Relaxed surfaces of KSc12Mg12B42 (P6/mmm)

Miller indices refer to the conventional cell with roughly a = 5.4 Å, c = 31.4 Å. A slab's termination, or an adsorbate's site, needn't be the most stable one. Unless it was free, the lattice is the bulk crystal's, which may come from another functional.

A (0001) slab (42 B, 1 K, 12 Mg and 12 Sc atoms), relaxed in r2SCAN+rVV10 with the first 51 atoms held:
67
Lattice="5.403 0 0 -2.7015 4.6791 0 0 0 43.4144" pbc="T T F"
B 1.804 0 12.966
B 3.599 0 12.966
B -0.902 1.562 12.966
B 0.902 1.562 12.966
B -1.799 3.117 12.966
B 1.799 3.117 12.966
Sc 0 0 14.685
Sc 2.701 1.56 14.688
Sc 0 3.119 14.688
B 1.801 0 16.421
B 3.602 0 16.421
B -0.9 1.56 16.421
B 0.9 1.56 16.421
B -1.801 3.12 16.421
B 1.801 3.12 16.421
Mg 0 0 18.189
Mg 2.701 1.56 18.189
Mg 0 3.119 18.189
B 1.801 0 19.959
B 3.602 0 19.959
B -0.9 1.56 19.959
B 0.9 1.56 19.959
B -1.801 3.119 19.959
B 1.801 3.119 19.959
Sc 0 0 21.669
Sc 2.701 1.56 21.669
Sc 0 3.119 21.669
B 1.801 0 23.448
B 3.602 0 23.448
B -0.9 1.56 23.448
B 0.9 1.56 23.448
B -1.801 3.119 23.448
B 1.801 3.119 23.448
Sc 0 0 25.227
Sc 2.701 1.56 25.227
Sc 0 3.119 25.227
B 1.801 0 26.938
B 3.602 0 26.938
B -0.9 1.56 26.938
B 0.9 1.56 26.938
B -1.801 3.119 26.938
B 1.801 3.119 26.938
Mg 0 0 28.708
Mg 2.701 1.56 28.708
Mg 0 3.119 28.708
B 1.801 0 30.475
B 3.602 0 30.475
B -0.9 1.56 30.475
B 0.9 1.56 30.475
B -1.801 3.12 30.475
B 1.801 3.12 30.475
K 0 0 7.917
Mg 2.701 1.56 11.255
Mg 0 3.119 11.255
Mg 0 0 11.353
Sc 0 0 32.216
Sc 2.701 1.56 32.216
Sc 0 3.119 32.216
B 1.801 0 33.929
B 3.602 0 33.929
B -0.901 1.56 33.929
B 0.901 1.56 33.929
B -1.801 3.119 33.929
B 1.801 3.119 33.929
Mg 0 0 35.606
Mg 2.701 1.56 35.606
Mg 0 3.119 35.606

A (10-11) slab (126 B, 3 K, 36 Mg and 36 Sc atoms), relaxed in r2SCAN+rVV10 with the first 74 atoms held:
201
Lattice="5.403 0 0 2.7015 31.6841 0 0 0 29.1929" pbc="T T F"
B 4.503 22.891 12.147
B 6.303 22.891 12.147
B 0.9 1.839 12.157
B 4.503 1.839 12.157
Mg 2.701 3.59 12.419
K 5.403 14.115 12.413
Mg 2.701 24.64 12.408
B 0.9 5.338 12.68
B 4.503 5.338 12.68
B 4.503 26.39 12.669
B 6.303 26.39 12.669
Sc 2.701 7.052 12.936
Mg 5.403 17.63 12.938
Sc 2.701 28.082 12.922
B 0.902 8.754 13.193
B 4.501 8.754 13.193
B 1.804 19.244 13.179
B 3.599 19.244 13.179
B 4.502 29.841 13.185
B 6.303 29.841 13.185
Mg 2.701 10.44 13.442
Sc 5.403 20.944 13.433
Sc 2.701 31.601 13.447
B 1.801 1.608 13.7
B 3.602 1.608 13.7
B 3.602 22.661 13.689
B 7.204 22.661 13.689
Mg 5.403 3.359 13.961
Mg 5.403 24.409 13.95
B 1.801 5.107 14.222
B 3.602 5.107 14.222
B 3.602 26.16 14.212
B 7.204 26.16 14.212
Sc 5.403 6.821 14.478
Mg 2.701 17.328 14.47
Sc 5.403 27.852 14.464
B 1.799 8.525 14.73
B 3.604 8.525 14.73
B 4.501 19.013 14.724
B 6.305 19.013 14.724
B 3.602 29.611 14.727
B 7.204 29.611 14.727
Mg 5.403 10.21 14.984
Sc 2.701 20.717 14.976
Sc 5.403 31.37 14.99
B 0.901 1.378 15.242
B 4.502 1.378 15.242
B 4.503 22.431 15.232
B 6.303 22.431 15.232
Mg 2.701 3.129 15.504
Mg 2.701 24.179 15.493
B 0.901 4.877 15.765
B 4.502 4.877 15.765
B 4.503 25.93 15.754
B 6.303 25.93 15.754
Sc 2.701 6.594 16.021
Mg 5.403 17.098 16.013
Sc 2.701 27.621 16.007
B 0.897 8.294 16.275
B 4.506 8.294 16.275
B 1.799 18.784 16.262
B 3.604 18.784 16.262
B 4.502 29.381 16.27
B 6.303 29.381 16.27
Mg 2.701 9.909 16.516
Sc 5.403 20.486 16.519
Sc 2.701 31.14 16.532
B 1.801 1.148 16.785
B 3.602 1.148 16.785
B 3.602 22.2 16.775
B 7.204 22.2 16.775
Mg 5.403 2.898 17.047
K 2.701 13.423 17.041
Mg 5.403 23.948 17.036
Mg 5.403 4.351 7.885
Mg 5.403 25.384 7.871
Mg 2.701 18.573 8.089
B 1.902 5.874 8.225
B 3.501 5.874 8.225
Sc 5.403 7.678 8.214
B 3.5 26.908 8.21
B 7.306 26.908 8.21
Sc 5.403 28.741 8.176
Mg 5.403 10.908 8.552
Sc 2.701 0.581 8.693
B 1.9 9.503 8.714
B 3.503 9.503 8.714
K 2.701 14.461 8.68
B 4.599 19.808 8.679
B 6.207 19.808 8.679
Sc 2.701 21.65 8.714
B 3.511 30.49 8.671
B 7.295 30.49 8.671
B 0.795 2.349 9.23
B 4.608 2.349 9.23
B 4.606 23.387 9.22
B 6.2 23.387 9.22
Mg 2.701 24.996 9.339
Mg 2.701 3.957 9.352
B 0.885 5.812 9.622
B 4.518 5.812 9.622
B 4.522 26.857 9.6
B 6.284 26.857 9.6
Mg 5.403 17.927 9.842
Sc 2.701 28.538 9.843
Sc 2.701 7.503 9.864
B 0.882 9.162 10.072
B 4.521 9.162 10.072
B 1.819 19.741 10.089
B 3.584 19.741 10.089
B 4.521 30.294 10.059
B 6.285 30.294 10.059
Sc 5.403 0.353 10.359
Mg 2.701 10.952 10.388
Sc 5.403 21.386 10.358
B 1.823 2.047 10.589
B 3.58 2.047 10.589
B 3.585 23.099 10.593
B 7.221 23.099 10.593
Mg 5.403 3.842 10.949
Mg 5.403 24.891 10.936
B 3.588 26.616 11.144
B 7.218 26.616 11.144
B 1.813 5.565 11.16
B 3.59 5.565 11.16
Mg 2.701 17.799 11.342
Sc 5.403 7.278 11.394
Sc 5.403 28.33 11.372
B 4.503 19.479 11.644
B 6.303 19.479 11.644
B 3.597 30.065 11.645
B 7.209 30.065 11.645
B 1.81 8.969 11.651
B 3.593 8.969 11.651
Mg 5.403 10.597 11.831
Sc 2.701 0.133 11.876
Sc 2.701 21.19 11.878
B 1.816 4.657 17.304
B 3.587 4.657 17.304
B 3.587 25.701 17.292
B 7.219 25.701 17.292
Sc 5.403 6.362 17.564
Mg 2.701 16.928 17.595
Sc 5.403 27.397 17.565
B 1.801 8.07 17.797
B 3.602 8.07 17.797
B 4.507 18.553 17.784
B 6.299 18.553 17.784
B 3.604 29.152 17.798
B 7.202 29.152 17.798
Mg 5.403 9.757 18.077
Sc 2.701 20.265 18.07
Sc 5.403 30.908 18.092
B 0.892 0.933 18.328
B 4.511 0.933 18.328
B 4.512 21.972 18.316
B 6.294 21.972 18.316
Mg 2.701 2.638 18.593
Mg 2.701 23.672 18.576
B 0.887 4.464 18.874
B 4.516 4.464 18.874
B 4.522 25.489 18.871
B 6.284 25.489 18.871
Mg 5.403 16.567 19.024
Sc 2.701 6.216 19.086
Sc 2.701 27.217 19.064
B 0.879 7.837 19.355
B 4.524 7.837 19.355
B 1.826 18.342 19.365
B 3.577 18.342 19.365
B 4.524 28.921 19.387
B 6.282 28.921 19.387
Mg 2.701 9.608 19.545
Sc 5.403 19.944 19.557
Sc 2.701 30.619 19.573
B 1.814 0.658 19.889
B 3.589 0.658 19.889
B 3.592 21.693 19.867
B 7.214 21.693 19.867
Mg 5.403 2.535 20.192
B 1.922 4.219 20.193
B 3.481 4.219 20.193
Mg 5.403 23.557 20.188
B 3.483 25.241 20.183
B 7.323 25.241 20.183
Sc 5.403 5.919 20.715
B 4.599 17.969 20.727
B 6.207 17.969 20.727
B 1.895 7.783 20.776
B 3.508 7.783 20.776
Sc 5.403 26.951 20.758
B 3.515 28.709 20.777
B 7.291 28.709 20.777
Mg 2.701 16.704 20.998
B 0.774 0.548 21.172
B 4.629 0.548 21.172
Sc 2.701 19.864 21.211
B 4.631 21.561 21.153
B 6.175 21.561 21.153
Sc 5.403 30.476 21.264
Mg 5.403 8.906 21.428

A (0001) slab (84 B, 2 K, 24 Mg and 24 Sc atoms), relaxed in r2SCAN+rVV10:
134
Lattice="5.403 0 0 0 9.3583 0 0 0 46.8967" pbc="T T F"
K 0 0 8.057
Mg 2.701 1.55 11.265
Mg 0 3.107 11.276
Mg 2.701 4.679 11.281
Mg 0 6.251 11.276
Mg 2.701 7.808 11.265
Mg 0 0 11.378
B 1.805 0 12.974
B 3.598 0 12.974
B 0.904 1.563 12.973
B 4.499 1.563 12.973
B 1.801 3.118 12.958
B 3.602 3.118 12.958
B 0.901 4.679 12.955
B 4.502 4.679 12.955
B 1.801 6.24 12.958
B 3.602 6.24 12.958
B 0.904 7.795 12.973
B 4.499 7.795 12.973
Sc 0 0 14.694
Sc 2.701 1.563 14.693
Sc 0 3.123 14.684
Sc 2.701 4.679 14.678
Sc 0 6.235 14.684
Sc 2.701 7.795 14.693
B 1.801 0 16.42
B 3.602 0 16.42
B 0.9 1.561 16.42
B 4.503 1.561 16.42
B 1.8 3.121 16.42
B 3.603 3.121 16.42
B 0.901 4.679 16.419
B 4.502 4.679 16.419
B 1.8 6.237 16.42
B 3.603 6.237 16.42
B 0.9 7.797 16.42
B 4.503 7.797 16.42
Mg 0 0 18.191
Mg 2.701 1.561 18.191
Mg 0 3.12 18.19
Mg 2.701 4.679 18.19
Mg 0 6.238 18.19
Mg 2.701 7.798 18.191
B 1.801 0 19.958
B 3.602 0 19.958
B 0.901 1.56 19.958
B 4.502 1.56 19.958
B 1.801 3.119 19.958
B 3.602 3.119 19.958
B 0.901 4.679 19.958
B 4.502 4.679 19.958
B 1.801 6.239 19.958
B 3.602 6.239 19.958
B 0.901 7.799 19.958
B 4.502 7.799 19.958
Sc 0 0 21.669
Sc 2.701 1.56 21.669
Sc 0 3.119 21.669
Sc 2.701 4.679 21.669
Sc 0 6.239 21.669
Sc 2.701 7.798 21.669
B 1.801 0 23.448
B 3.602 0 23.448
B 0.901 1.56 23.448
B 4.502 1.56 23.448
B 1.801 3.119 23.448
B 3.602 3.119 23.448
B 0.901 4.679 23.448
B 4.502 4.679 23.448
B 1.801 6.239 23.448
B 3.602 6.239 23.448
B 0.901 7.799 23.448
B 4.502 7.799 23.448
Sc 0 0 25.228
Sc 2.701 1.56 25.228
Sc 0 3.119 25.227
Sc 2.701 4.679 25.227
Sc 0 6.239 25.227
Sc 2.701 7.799 25.228
B 1.801 0 26.938
B 3.602 0 26.938
B 0.901 1.56 26.938
B 4.502 1.56 26.938
B 1.801 3.119 26.939
B 3.602 3.119 26.939
B 0.901 4.679 26.939
B 4.502 4.679 26.939
B 1.801 6.239 26.939
B 3.602 6.239 26.939
B 0.901 7.799 26.938
B 4.502 7.799 26.938
Mg 0 0 28.707
Mg 2.701 1.559 28.707
Mg 0 3.119 28.706
Mg 2.701 4.679 28.706
Mg 0 6.24 28.706
Mg 2.701 7.799 28.707
B 1.8 0 30.477
B 3.603 0 30.477
B 0.901 1.558 30.477
B 4.502 1.558 30.477
B 1.801 3.118 30.477
B 3.602 3.118 30.477
B 0.9 4.679 30.476
B 4.503 4.679 30.476
B 1.801 6.24 30.477
B 3.602 6.24 30.477
B 0.901 7.8 30.477
B 4.502 7.8 30.477
Sc 0 0 32.218
Sc 2.701 1.556 32.213
Sc 0 3.116 32.204
Sc 2.701 4.679 32.202
Sc 0 6.242 32.204
Sc 2.701 7.802 32.213
B 1.801 0 33.942
B 3.602 0 33.942
B 0.901 1.561 33.939
B 4.502 1.561 33.939
B 1.798 3.116 33.924
B 3.605 3.116 33.924
B 0.896 4.679 33.923
B 4.507 4.679 33.923
B 1.798 6.242 33.924
B 3.605 6.242 33.924
B 0.901 7.797 33.939
B 4.502 7.797 33.939
Mg 2.701 4.679 35.518
Mg 0 0 35.616
Mg 2.701 1.572 35.621
Mg 0 3.129 35.631
Mg 0 6.229 35.631
Mg 2.701 7.786 35.621
K 2.701 4.679 38.84

A (11-21) slab (168 B, 4 K, 48 Mg and 48 Sc atoms), relaxed in r2SCAN+rVV10 with the first 113 atoms held:
268
Lattice="9.3583 0 0 4.6791 31.4529 0 0 0 27.6781" pbc="T T F"
Sc 4.679 29.217 11.664
Sc 7.799 29.216 11.664
Sc 10.918 29.216 11.664
B 1.562 10.057 11.819
B 4.679 10.056 11.824
B 7.796 10.057 11.819
B 3.117 20.468 11.816
B 6.242 20.468 11.816
B 9.358 20.469 11.811
Sc 3.119 1.308 11.97
Sc 6.239 1.308 11.97
Sc 9.358 1.308 11.97
B 6.239 23.911 12.111
B 9.358 23.911 12.111
B 12.478 23.911 12.111
Mg 3.119 4.776 12.269
Mg 6.239 4.776 12.269
Mg 9.358 4.776 12.269
B 6.239 27.435 12.415
B 9.358 27.435 12.415
B 12.478 27.435 12.415
Sc 3.119 8.264 12.57
Sc 6.239 8.264 12.57
Sc 9.358 8.267 12.57
B 4.679 20.391 12.714
B 7.796 20.391 12.71
B 10.921 20.391 12.71
B 6.239 30.912 12.714
B 9.358 30.912 12.714
B 12.478 30.912 12.714
Mg 9.358 11.606 12.858
Mg 3.119 11.677 12.864
Mg 6.239 11.677 12.864
B 1.56 2.935 13.014
B 4.679 2.935 13.014
B 7.799 2.935 13.014
B 4.679 23.833 13.008
B 7.799 23.833 13.008
B 10.918 23.833 13.008
K 9.358 15.146 13.163
B 1.56 6.46 13.318
B 4.679 6.46 13.318
B 7.799 6.46 13.318
B 4.679 27.358 13.312
B 7.799 27.358 13.312
B 10.918 27.358 13.312
Mg 3.119 18.616 13.462
Mg 6.239 18.616 13.462
Mg 9.358 18.687 13.468
B 1.562 9.902 13.616
B 4.679 9.902 13.612
B 7.796 9.902 13.616
B 4.679 30.834 13.612
B 7.799 30.834 13.612
B 10.918 30.834 13.612
Sc 6.239 22.029 13.756
Sc 9.358 22.026 13.756
Sc 12.478 22.029 13.756
B 3.119 2.858 13.911
B 6.239 2.858 13.911
B 9.358 2.858 13.911
Mg 6.239 25.517 14.057
Mg 9.358 25.517 14.057
Mg 12.478 25.517 14.057
B 3.12 6.382 14.215
B 6.239 6.382 14.215
B 9.358 6.382 14.215
Sc 6.239 28.984 14.356
Sc 9.358 28.984 14.356
Sc 12.478 28.984 14.356
B 3.117 9.825 14.51
B 6.242 9.825 14.51
B 9.358 9.824 14.515
B 4.679 20.237 14.503
B 7.796 20.236 14.507
B 10.921 20.236 14.507
Sc 1.56 1.076 14.662
Sc 4.679 1.076 14.662
Sc 7.799 1.076 14.662
B 4.679 23.678 14.803
B 7.799 23.679 14.802
B 10.918 23.679 14.802
Mg 1.56 4.544 14.961
Mg 4.679 4.544 14.961
Mg 7.799 4.544 14.961
B 4.679 27.203 15.106
B 7.799 27.203 15.106
B 10.918 27.203 15.106
Sc 1.56 8.032 15.261
Sc 4.679 8.035 15.261
Sc 7.799 8.032 15.261
B 3.117 20.159 15.401
B 6.242 20.159 15.401
B 9.358 20.159 15.406
B 4.679 30.679 15.406
B 7.799 30.679 15.406
B 10.918 30.679 15.406
Mg 4.679 11.374 15.549
Mg 7.799 11.445 15.555
Mg 10.918 11.445 15.555
B 3.119 2.703 15.706
B 6.239 2.703 15.706
B 9.358 2.703 15.706
B 6.239 23.601 15.7
B 9.358 23.601 15.699
B 12.478 23.601 15.7
K 4.679 14.914 15.855
B 3.12 6.228 16.009
B 6.239 6.228 16.009
B 9.358 6.228 16.01
B 6.239 27.126 16.003
B 9.358 27.126 16.003
B 12.478 27.126 16.003
Mg 3.108 19.311 8.003
Mg 6.25 19.311 8.003
Mg 9.358 19.368 7.964
Sc 6.24 22.604 8.403
Sc 9.358 22.611 8.405
Sc 12.477 22.604 8.403
K 9.358 15.554 8.727
Mg 6.239 26.004 8.763
Mg 9.358 26.005 8.763
Mg 12.478 26.004 8.763
Sc 6.239 29.434 8.997
Sc 9.358 29.434 8.997
Sc 12.478 29.434 8.997
B 4.679 20.825 9.138
B 7.799 20.831 9.148
B 10.917 20.831 9.148
Sc 1.56 1.559 9.307
Sc 4.679 1.559 9.306
Sc 7.799 1.559 9.307
B 4.679 24.141 9.485
B 7.798 24.143 9.485
B 10.919 24.143 9.485
Mg 1.559 4.992 9.655
Mg 4.679 4.99 9.655
Mg 7.799 4.992 9.655
B 4.679 27.725 9.767
B 7.799 27.726 9.767
B 10.918 27.726 9.767
Sc 1.559 8.442 9.904
Sc 4.679 8.425 9.908
Sc 7.799 8.442 9.904
Mg 4.679 11.66 10.006
B 3.116 20.71 9.994
B 6.242 20.71 9.994
B 9.358 20.709 9.997
B 4.679 31.145 10.041
B 7.799 31.145 10.041
B 10.918 31.145 10.041
Mg 7.8 11.785 10.098
Mg 10.916 11.785 10.098
B 6.238 24.094 10.331
B 9.358 24.095 10.332
B 12.478 24.094 10.331
B 3.119 3.114 10.356
B 6.239 3.114 10.356
B 9.358 3.114 10.357
B 6.239 27.607 10.619
B 9.358 27.607 10.619
B 12.478 27.607 10.619
B 3.118 6.717 10.682
B 6.24 6.717 10.682
B 9.358 6.719 10.681
Mg 4.679 18.94 10.704
Mg 7.803 18.89 10.702
Mg 10.913 18.89 10.702
B 9.358 10.064 10.949
B 6.239 31.071 10.891
B 9.358 31.071 10.891
B 12.478 31.071 10.891
B 3.121 10.067 10.958
B 6.238 10.067 10.958
K 4.679 15.253 11.059
Sc 4.679 22.278 11.074
Sc 7.799 22.283 11.077
Sc 10.918 22.283 11.077
B 1.56 3.084 11.216
B 4.679 3.085 11.216
B 7.799 3.084 11.216
Mg 4.679 25.77 11.395
Mg 7.798 25.771 11.395
Mg 10.918 25.771 11.395
B 1.559 6.61 11.526
B 4.679 6.608 11.529
B 7.799 6.61 11.526
Mg 7.794 18.061 15.915
Mg 10.922 18.061 15.915
Mg 4.679 18.236 15.908
B 3.117 9.718 16.295
B 6.242 9.718 16.295
B 9.358 9.727 16.294
B 6.239 30.608 16.3
B 9.358 30.607 16.299
B 12.478 30.608 16.3
Sc 4.679 21.719 16.458
Sc 7.8 21.715 16.464
Sc 10.917 21.715 16.464
B 1.56 2.644 16.583
B 4.679 2.644 16.583
B 7.799 2.644 16.583
Mg 4.679 25.286 16.619
Mg 7.798 25.285 16.619
Mg 10.918 25.285 16.619
B 1.559 6.209 16.898
B 4.679 6.21 16.898
B 7.799 6.209 16.898
Sc 4.679 28.776 17.019
Sc 7.799 28.776 17.019
Sc 10.918 28.776 17.019
B 1.559 9.698 17.159
B 4.679 9.682 17.164
B 7.799 9.698 17.159
B 3.122 19.72 17.24
B 6.236 19.72 17.24
B 9.358 19.692 17.217
Sc 3.119 0.84 17.32
Sc 6.239 0.84 17.32
Sc 9.358 0.839 17.32
Mg 3.119 4.368 17.533
Mg 6.239 4.368 17.533
Mg 9.358 4.367 17.534
B 7.799 19.575 17.63
B 10.917 19.575 17.63
B 6.239 23.458 17.581
B 9.358 23.458 17.583
B 12.478 23.458 17.581
B 4.679 19.621 17.68
B 6.239 26.9 17.872
B 9.358 26.9 17.872
B 12.478 26.9 17.872
Sc 3.118 7.947 17.977
Sc 6.24 7.947 17.977
Sc 9.358 7.953 17.978
Mg 3.129 11.644 18.036
Mg 6.229 11.644 18.036
Mg 9.358 11.65 18.041
B 4.679 23.5 18.041
B 7.799 23.501 18.042
B 10.918 23.501 18.042
B 6.239 30.446 18.206
B 9.358 30.446 18.206
B 12.478 30.446 18.206
B 4.679 26.792 18.326
B 7.799 26.792 18.326
B 10.918 26.792 18.326
B 1.56 2.555 18.472
B 4.679 2.555 18.472
B 7.799 2.555 18.472
B 4.679 30.404 18.694
B 7.799 30.405 18.694
B 10.918 30.405 18.694
B 1.56 6.031 18.78
B 4.679 6.031 18.78
B 7.799 6.031 18.78
B 3.119 2.581 18.937
B 6.239 2.581 18.937
B 9.358 2.58 18.938
B 1.56 9.83 19.047
B 4.679 9.821 19.047
B 7.799 9.83 19.047
B 3.119 5.914 19.222
B 6.239 5.914 19.222
B 9.358 5.917 19.221
B 3.12 9.875 19.47
B 6.239 9.875 19.47
B 9.358 9.88 19.471

A (10-11) slab (126 B, 3 K, 36 Mg and 36 Sc atoms), relaxed in r2SCAN+rVV10 with the first 77 atoms held:
201
Lattice="5.403 0 0 2.7015 31.6841 0 0 0 29.4543" pbc="T T F"
B 4.502 23.352 12.147
B 6.304 23.352 12.147
B 0.9 2.299 12.157
B 4.503 2.299 12.157
Mg 2.701 4.05 12.419
Mg 2.701 25.1 12.408
B 0.9 5.798 12.68
B 4.503 5.798 12.68
B 4.502 26.851 12.669
B 6.304 26.851 12.669
Sc 2.701 7.512 12.936
Mg 5.403 18.019 12.928
Sc 2.701 28.543 12.922
B 0.902 9.216 13.187
B 4.501 9.216 13.187
B 1.799 19.704 13.182
B 3.604 19.704 13.182
B 4.502 30.302 13.185
B 6.303 30.302 13.185
Sc 5.403 0.377 13.447
Mg 2.701 10.901 13.442
Sc 5.403 21.408 13.433
B 1.801 2.069 13.7
B 3.602 2.069 13.7
B 3.602 23.122 13.689
B 7.204 23.122 13.689
Mg 5.403 3.82 13.961
Mg 5.403 24.87 13.95
B 1.801 5.568 14.222
B 3.602 5.568 14.222
B 3.602 26.621 14.212
B 7.204 26.621 14.212
Sc 5.403 7.285 14.479
Mg 2.701 17.789 14.47
Sc 5.403 28.312 14.464
B 1.804 8.985 14.733
B 3.599 8.985 14.733
B 4.501 19.475 14.719
B 6.305 19.475 14.719
B 3.602 30.072 14.727
B 7.204 30.072 14.727
Sc 2.701 0.147 14.99
Mg 5.403 10.6 14.974
Sc 2.701 21.177 14.976
B 0.9 1.839 15.242
B 4.503 1.839 15.242
B 4.503 22.891 15.232
B 6.303 22.891 15.232
Mg 2.701 3.59 15.504
K 5.403 14.115 15.498
Mg 2.701 24.64 15.493
B 0.9 5.338 15.765
B 4.503 5.338 15.765
B 4.503 26.39 15.755
B 6.303 26.39 15.755
Sc 2.701 7.052 16.021
Mg 5.403 17.63 16.023
Sc 2.701 28.082 16.007
B 0.902 8.754 16.278
B 4.501 8.754 16.278
B 1.804 19.244 16.264
B 3.599 19.244 16.264
B 4.502 29.841 16.27
B 6.303 29.841 16.27
Mg 2.701 10.44 16.527
Sc 5.403 20.944 16.518
Sc 2.701 31.601 16.533
B 1.801 1.608 16.785
B 3.602 1.608 16.785
B 3.602 22.661 16.775
B 7.204 22.661 16.775
Mg 5.403 3.359 17.047
Mg 5.403 24.409 17.036
B 1.801 5.107 17.308
B 3.602 5.107 17.308
B 3.602 26.16 17.297
B 7.204 26.16 17.297
Mg 5.403 25.837 7.869
Mg 2.701 19.123 8.042
Sc 5.403 8.121 8.238
B 3.501 27.362 8.211
B 7.305 27.362 8.211
Sc 5.403 29.19 8.173
B 1.93 6.429 8.303
B 3.473 6.429 8.303
Mg 5.403 11.264 8.423
Sc 2.701 1.026 8.702
B 1.895 9.998 8.707
B 3.508 9.998 8.707
B 4.596 20.279 8.666
B 6.21 20.279 8.666
Sc 2.701 22.138 8.712
B 3.512 30.932 8.675
B 7.294 30.932 8.675
B 4.606 23.852 9.221
B 6.2 23.852 9.221
B 0.78 2.748 9.267
B 4.623 2.748 9.267
Mg 2.701 4.433 9.265
Mg 2.701 25.454 9.338
B 0.889 6.298 9.59
B 4.514 6.298 9.59
B 4.523 27.311 9.601
B 6.283 27.311 9.601
Sc 2.701 28.984 9.848
Sc 2.701 8.045 9.901
Mg 5.403 18.434 9.877
B 0.874 9.657 10.087
B 4.529 9.657 10.087
B 1.819 20.223 10.084
B 3.584 20.223 10.084
B 4.523 30.739 10.062
B 6.283 30.739 10.062
Sc 5.403 0.768 10.379
Mg 2.701 11.366 10.405
Sc 5.403 21.85 10.354
B 1.821 2.497 10.577
B 3.582 2.497 10.577
B 3.586 23.562 10.597
B 7.22 23.562 10.597
Mg 5.403 4.318 10.876
Mg 5.403 25.351 10.937
B 1.81 6.022 11.14
B 3.593 6.022 11.14
B 3.589 27.073 11.147
B 7.216 27.073 11.147
Mg 2.701 18.336 11.339
Sc 5.403 7.732 11.384
Sc 5.403 28.786 11.375
B 4.507 19.951 11.648
B 6.299 19.951 11.648
B 3.599 30.516 11.649
B 7.207 30.516 11.649
B 1.802 9.447 11.669
B 3.601 9.447 11.669
K 2.701 14.776 11.651
Sc 2.701 0.59 11.885
Mg 5.403 11.144 11.866
Sc 2.701 21.65 11.881
Sc 5.403 6.808 17.574
Mg 2.701 17.324 17.589
Sc 5.403 27.869 17.569
B 1.803 8.515 17.808
B 3.6 8.515 17.808
B 4.504 19.008 17.789
B 6.302 19.008 17.789
B 3.599 29.627 17.806
B 7.207 29.627 17.806
Mg 5.403 10.197 18.12
Sc 2.701 20.728 18.069
Sc 5.403 31.357 18.08
B 0.888 1.386 18.308
B 4.515 1.386 18.308
B 4.511 22.435 18.315
B 6.295 22.435 18.315
Mg 2.701 3.107 18.517
Mg 2.701 24.139 18.579
B 0.884 4.896 18.857
B 4.519 4.896 18.857
B 4.523 25.96 18.878
B 6.283 25.96 18.878
Mg 5.403 17.006 19.044
Sc 2.701 6.607 19.095
Sc 2.701 27.69 19.076
K 2.701 13.638 19.179
B 0.882 8.242 19.371
B 4.521 8.242 19.371
B 1.828 18.797 19.363
B 3.575 18.797 19.363
B 4.523 29.404 19.393
B 6.283 29.404 19.393
Mg 2.701 9.979 19.596
Sc 5.403 20.413 19.552
Sc 2.701 31.159 19.607
B 1.821 1.148 19.854
B 3.582 1.148 19.854
B 3.591 22.158 19.865
B 7.215 22.158 19.865
Mg 5.403 3.004 20.115
B 1.904 4.606 20.232
B 3.499 4.606 20.232
Mg 5.403 24.022 20.191
B 3.482 25.709 20.187
B 7.324 25.709 20.187
Sc 5.403 6.322 20.746
B 4.6 18.444 20.725
B 6.206 18.444 20.725
B 1.893 8.154 20.794
B 3.51 8.154 20.794
Sc 5.403 27.432 20.752
B 3.512 29.211 20.779
B 7.294 29.211 20.779
Mg 2.701 17.169 21.012
B 0.799 1.097 21.244
B 4.604 1.097 21.244
Sc 2.701 20.332 21.212
B 4.631 22.024 21.154
B 6.175 22.024 21.154
Sc 5.403 30.953 21.281
Mg 5.403 9.343 21.403
Mg 2.701 2.622 21.585
